Relaxed structures: Fm-3m SrCl2(111) on R-3m KBiS2(10-14)

7 cells of SrCl2(111) on 4 of KBiS2(10-14), with [1-21] along [1-210]; the film is strained by +1.6% and −3.6% in the plane and +1.6% along its normal. The learned potential PET-MAD placed the film on the substrate, for up to three pairs of terminations. DFT then relaxed up to 6 Å on each side of the interface, with the rest of the substrate held and the rest of the film rigid, and the same atoms of each slab alone.

The interface (28 Bi, 70 Cl, 28 K, 56 S and 35 Sr atoms), relaxed in r2SCAN+rVV10:
217
Lattice="-8.2157 0 0 -4.1079 -17.5032 0 0 0 53.76" pbc="T T F"
K -8.212 -11.576 7.107
K -4.104 -11.576 7.107
K -8.212 -2.824 7.107
K -4.104 -2.824 7.107
S -10.271 -9.135 7.21
S -6.163 -9.135 7.21
S -6.163 -0.383 7.21
S -2.055 -0.383 7.21
Bi -8.219 -16.08 7.402
Bi -4.111 -16.08 7.402
Bi -8.219 -7.328 7.402
Bi -4.111 -7.328 7.402
S -10.268 -13.954 7.457
S -6.161 -13.954 7.457
S -6.161 -5.202 7.457
S -2.053 -5.202 7.457
S -8.214 -16.01 10.009
S -4.106 -16.01 10.009
S -8.214 -7.258 10.009
S -4.106 -7.258 10.009
Bi -10.268 -13.931 10.131
Bi -6.16 -13.931 10.131
Bi -6.16 -5.18 10.131
Bi -2.052 -5.18 10.131
K -10.266 -9.669 10.263
K -6.158 -9.669 10.263
K -6.158 -0.918 10.263
K -2.05 -0.918 10.263
S -8.214 -12.044 10.352
S -4.106 -12.044 10.352
S -8.214 -3.292 10.352
S -4.106 -3.292 10.352
S -10.27 -14.055 13.11
S -6.162 -14.055 13.11
S -6.162 -5.303 13.11
S -2.054 -5.303 13.11
K -8.216 -16.464 13.254
K -4.108 -16.464 13.254
Bi -8.216 -12.088 13.254
Bi -4.108 -12.088 13.254
K -8.216 -7.713 13.254
K -4.108 -7.713 13.254
Bi -8.216 -3.337 13.254
Bi -4.108 -3.337 13.254
S -10.27 -10.122 13.397
S -6.162 -10.122 13.397
S -6.162 -1.371 13.397
S -2.054 -1.371 13.397
S -8.216 -12.126 16.1
S -4.108 -12.126 16.1
S -8.216 -3.375 16.1
S -4.108 -3.375 16.1
K -10.27 -14.536 16.243
K -6.162 -14.536 16.243
Bi -10.27 -10.16 16.243
Bi -6.162 -10.16 16.243
K -6.162 -5.785 16.243
K -2.054 -5.785 16.243
Bi -6.162 -1.409 16.243
Bi -2.054 -1.409 16.243
S -8.216 -16.946 16.386
S -4.108 -16.946 16.386
S -8.216 -8.194 16.386
S -4.108 -8.194 16.386
S -10.27 -10.198 19.09
S -6.162 -10.198 19.09
S -6.162 -1.446 19.09
S -2.054 -1.446 19.09
Bi -8.216 -16.984 19.233
Bi -4.108 -16.984 19.233
K -8.216 -12.608 19.233
K -4.108 -12.608 19.233
Bi -8.216 -8.232 19.233
Bi -4.108 -8.232 19.233
K -8.216 -3.856 19.233
K -4.108 -3.856 19.233
S -10.27 -15.018 19.376
S -6.162 -15.018 19.376
S -6.162 -6.266 19.376
S -2.054 -6.266 19.376
S -8.232 -17.024 22.108
S -4.099 -17.03 22.134
S -8.203 -8.276 22.105
S -4.132 -8.274 22.134
K -10.274 -10.671 22.216
K -6.172 -1.933 22.188
Bi -10.264 -15.13 22.306
Bi -6.17 -15.126 22.323
K -6.167 -10.656 22.311
Bi -6.163 -6.388 22.308
Bi -2.058 -6.365 22.332
S -8.189 -13.072 22.385
S -4.085 -4.329 22.434
K -2.059 -1.903 22.351
S -4.141 -13.058 22.509
S -8.253 -4.3 22.494
S -10.272 -15.108 24.991
S -6.17 -15.143 25.027
Bi -8.209 -13.035 25.048
S -6.152 -6.385 25.023
S -2.09 -6.396 24.997
Bi -4.088 -13.084 25.116
Bi -4.132 -4.406 25.075
Bi -8.175 -4.22 25.13
K -8.253 -8.753 25.218
S -6.162 -2.445 25.208
K -4.133 -0.025 25.211
S -10.248 -11.267 25.256
K -4.125 -17.475 25.404
K -4.125 -8.793 25.398
S -6.204 -11.189 25.487
S -2.074 -2.521 25.575
Cl -3.799 -15.654 28.105
Cl -7.975 -13.208 28.135
Cl -7.928 -8.059 28.13
Cl -3.837 -5.6 28.076
Cl -3.751 -10.421 28.205
Cl -3.864 -0.428 28.159
Cl -7.822 -3.134 28.266
Sr -2.425 -3.018 28.908
Sr -6.541 -10.632 28.956
Sr -6.528 -15.575 29.243
Sr -10.653 -13.038 29.24
Sr -6.523 -5.589 29.284
Sr -6.525 -0.608 29.342
Sr -2.407 -8.036 29.35
Cl -5.2 -13.062 30.154
Cl -9.238 -10.587 30.217
Cl -5.214 -8.064 30.248
Cl -9.333 -5.549 30.229
Cl -5.089 -3.069 30.229
Cl -1.11 -0.591 30.205
Cl -9.337 -15.557 30.291
Cl -6.43 -15.559 32.215
Cl -10.57 -13.048 32.218
Cl -6.431 -10.588 32.186
Cl -6.448 -5.553 32.236
Cl -2.321 -3.058 32.221
Cl -2.328 -8.08 32.261
Cl -6.449 -0.581 32.258
Sr -9.195 -15.568 33.263
Sr -5.088 -13.068 33.263
Sr -9.195 -10.567 33.263
Sr -5.087 -8.067 33.263
Sr -9.195 -5.566 33.263
Sr -5.088 -3.066 33.263
Sr -0.98 -0.565 33.263
Cl -3.745 -15.569 34.302
Cl -7.853 -13.068 34.302
Cl -3.745 -10.568 34.302
Cl -7.853 -8.068 34.302
Cl -3.745 -5.567 34.302
Cl -7.853 -3.067 34.302
Cl -3.745 -0.566 34.302
Cl -9.169 -15.569 36.306
Cl -5.061 -13.068 36.306
Cl -9.169 -10.568 36.306
Cl -5.061 -8.067 36.306
Cl -9.169 -5.567 36.306
Cl -5.061 -3.066 36.306
Cl -0.953 -0.566 36.306
Sr -3.718 -15.568 37.346
Sr -7.826 -13.068 37.346
Sr -3.718 -10.567 37.346
Sr -7.826 -8.067 37.346
Sr -3.718 -5.566 37.346
Sr -7.826 -3.066 37.346
Sr -3.718 -0.565 37.346
Cl -6.484 -15.569 38.386
Cl -10.591 -13.068 38.386
Cl -6.484 -10.568 38.386
Cl -2.376 -8.068 38.386
Cl -6.484 -5.567 38.386
Cl -2.376 -3.067 38.386
Cl -6.484 -0.566 38.386
Cl -3.692 -15.569 40.39
Cl -7.8 -13.068 40.39
Cl -3.692 -10.568 40.39
Cl -7.8 -8.067 40.39
Cl -3.692 -5.567 40.39
Cl -7.8 -3.066 40.39
Cl -3.692 -0.566 40.39
Sr -6.457 -15.568 41.43
Sr -10.565 -13.068 41.43
Sr -6.457 -10.567 41.43
Sr -2.349 -8.067 41.43
Sr -6.457 -5.566 41.43
Sr -2.349 -3.066 41.43
Sr -6.457 -0.565 41.43
Cl -9.211 -15.57 42.463
Cl -5.104 -13.07 42.463
Cl -9.211 -10.569 42.463
Cl -5.104 -8.069 42.463
Cl -9.211 -5.568 42.463
Cl -5.104 -3.068 42.463
Cl -0.996 -0.568 42.463
Cl -6.365 -15.563 44.452
Cl -10.473 -13.062 44.452
Cl -6.365 -10.562 44.452
Cl -2.257 -8.061 44.452
Cl -6.365 -5.561 44.452
Cl -2.257 -3.06 44.452
Cl -6.365 -0.56 44.452
Sr -9.126 -15.565 45.485
Sr -5.018 -13.065 45.485
Sr -9.126 -10.565 45.485
Sr -5.018 -8.064 45.485
Sr -9.126 -5.564 45.485
Sr -5.018 -3.063 45.485
Sr -0.911 -0.563 45.485
Cl -11.861 -15.56 46.624
Cl -7.753 -13.06 46.624
Cl -3.645 -10.559 46.624
Cl -7.753 -8.059 46.624
Cl -3.645 -5.559 46.624
Cl -7.753 -3.058 46.624
Cl -3.645 -0.557 46.624

The strained slab of Fm-3m SrCl2(111) alone (70 Cl and 35 Sr atoms), relaxed in r2SCAN+rVV10:
105
Lattice="-8.2157 0 0 -4.1079 -17.5032 0 0 0 32" pbc="T T F"
Cl -3.791 -15.566 6.724
Cl -7.901 -13.064 6.726
Cl -3.793 -10.559 6.726
Cl -7.902 -8.067 6.722
Cl -3.794 -5.56 6.726
Cl -7.902 -3.065 6.725
Cl -3.793 -0.561 6.723
Sr -6.531 -15.566 7.865
Sr -10.637 -13.063 7.867
Sr -6.531 -10.561 7.865
Sr -2.424 -8.065 7.865
Sr -6.532 -5.562 7.867
Sr -2.424 -3.063 7.865
Sr -6.531 -0.561 7.866
Cl -9.297 -15.562 8.898
Cl -5.19 -13.063 8.898
Cl -9.296 -10.565 8.899
Cl -5.191 -8.062 8.899
Cl -9.301 -5.564 8.897
Cl -5.189 -3.062 8.899
Cl -1.082 -0.563 8.899
Cl -6.447 -15.564 10.885
Cl -10.556 -13.065 10.884
Cl -6.446 -10.563 10.882
Cl -2.34 -8.065 10.884
Cl -6.447 -5.561 10.887
Cl -2.339 -3.064 10.883
Cl -6.447 -0.561 10.883
Sr -9.2 -15.565 11.917
Sr -5.092 -13.064 11.917
Sr -9.2 -10.563 11.917
Sr -5.092 -8.063 11.917
Sr -9.2 -5.563 11.917
Sr -5.092 -3.062 11.917
Sr -0.984 -0.562 11.917
Cl -3.749 -15.565 12.956
Cl -7.857 -13.065 12.956
Cl -3.75 -10.564 12.956
Cl -7.857 -8.064 12.956
Cl -3.749 -5.563 12.956
Cl -7.857 -3.063 12.956
Cl -3.75 -0.562 12.956
Cl -9.174 -15.565 14.96
Cl -5.066 -13.065 14.96
Cl -9.174 -10.564 14.96
Cl -5.066 -8.064 14.96
Cl -9.174 -5.563 14.96
Cl -5.066 -3.063 14.96
Cl -0.958 -0.562 14.96
Sr -3.723 -15.565 16
Sr -7.831 -13.064 16
Sr -3.723 -10.563 16
Sr -7.831 -8.063 16
Sr -3.723 -5.563 16
Sr -7.831 -3.062 16
Sr -3.723 -0.562 16
Cl -6.488 -15.565 17.04
Cl -10.596 -13.065 17.04
Cl -6.488 -10.564 17.04
Cl -2.38 -8.064 17.04
Cl -6.488 -5.563 17.04
Cl -2.38 -3.063 17.04
Cl -6.488 -0.562 17.04
Cl -3.696 -15.565 19.044
Cl -7.804 -13.065 19.044
Cl -3.696 -10.564 19.044
Cl -7.804 -8.064 19.044
Cl -3.696 -5.563 19.044
Cl -7.804 -3.063 19.044
Cl -3.697 -0.562 19.044
Sr -6.461 -15.565 20.084
Sr -10.569 -13.064 20.084
Sr -6.461 -10.563 20.084
Sr -2.353 -8.063 20.084
Sr -6.461 -5.563 20.084
Sr -2.353 -3.062 20.084
Sr -6.461 -0.562 20.084
Cl -9.216 -15.567 21.117
Cl -5.108 -13.066 21.117
Cl -9.216 -10.566 21.117
Cl -5.108 -8.065 21.117
Cl -9.216 -5.565 21.117
Cl -5.108 -3.064 21.117
Cl -1 -0.564 21.117
Cl -6.37 -15.559 23.106
Cl -10.477 -13.058 23.106
Cl -6.37 -10.558 23.106
Cl -2.262 -8.057 23.106
Cl -6.37 -5.557 23.106
Cl -2.262 -3.057 23.106
Cl -6.37 -0.556 23.106
Sr -9.131 -15.562 24.139
Sr -5.023 -13.061 24.139
Sr -9.131 -10.561 24.139
Sr -5.023 -8.06 24.139
Sr -9.131 -5.56 24.139
Sr -5.023 -3.059 24.139
Sr -0.915 -0.559 24.139
Cl -11.865 -15.557 25.278
Cl -7.757 -13.056 25.278
Cl -3.649 -10.556 25.278
Cl -7.757 -8.055 25.278
Cl -3.649 -5.555 25.278
Cl -7.757 -3.054 25.278
Cl -3.649 -0.554 25.278
